Relaxed point defects in MnMg3Te4 (I-42m)

Each is one defect in a periodic cell, named by the atoms that it adds and removes. Nearby atoms may have rearranged, and its site needn't be the most stable one. Unless it was free, the lattice is the bulk crystal's, which may come from another functional.

One Te vacancy (Mg24Mn8Te31), relaxed in r2SCAN+rVV10:
63
Lattice="0 -12.8125 0 12.8125 -12.8125 0 0 6.4063 12.8041" pbc="T T T"
Mg 9.649 -15.98 0.022
Mn 6.365 -6.452 0.022
Mg 2.937 -9.88 0.235
Mn 0.286 -12.529 0.286
Te 11.336 -14.29 1.547
Te 4.734 -8.086 1.539
Te 11.316 -20.897 1.592
Te 7.982 -17.647 1.572
Te 4.735 -14.313 1.593
Te 7.979 -11.247 1.573
Te 1.57 -4.839 1.573
Mg 2.92 -12.58 2.922
Mg 0.24 -9.9 2.918
Mg 9.639 -19.269 3.171
Mg 6.361 -15.991 3.171
Mg 12.809 -16 3.196
Mg 9.628 -12.817 3.199
Mg 6.373 -9.624 3.192
Mg 3.196 -6.446 3.19
Te 4.665 -11.222 4.72
Te 11.281 -11.176 4.735
Te 1.601 -8.158 4.717
Te 1.633 -1.531 4.735
Te 11.175 -17.601 4.802
Te 8.024 -14.449 4.804
Te 8.026 -8.047 4.806
Te 4.776 -4.797 4.806
Mg 6.336 -12.818 6.331
Mn 9.66 -9.627 6.342
Mg 0.006 -6.475 6.316
Mn 3.179 -3.167 6.329
Mn 9.585 -16.037 6.41
Mn 3.185 -9.638 6.396
Mg 6.421 -6.405 6.413
Mg 0.007 0.012 6.411
Te 8.022 -11.2 7.901
Te 1.615 -4.798 7.899
Te 11.185 -14.45 7.977
Te 4.767 -8.044 7.973
Te 11.198 -8.042 7.975
Te 8.031 -4.791 8.049
Te 4.757 -1.638 7.971
Te 1.623 1.622 8.052
Mg 9.586 -12.808 9.579
Mg 6.421 -9.628 9.579
Mg 3.183 -6.401 9.587
Mg 0.004 -3.237 9.587
Mg 9.669 -6.412 9.657
Mg 6.345 -3.214 9.65
Mg 3.189 -0.058 9.662
Mg 0.008 3.249 9.668
Te 7.978 -14.399 11.229
Te 4.829 -11.24 11.23
Te 11.226 -11.244 11.23
Te 7.984 -7.992 11.229
Te 11.345 -17.68 11.32
Te 1.548 -7.872 11.321
Te 4.725 -4.822 11.296
Te 1.583 -1.69 11.297
Mg 9.626 -16.033 12.794
Mn 12.809 -12.846 12.796
Mg 3.192 -9.595 12.796
Mn 6.379 -6.412 12.795
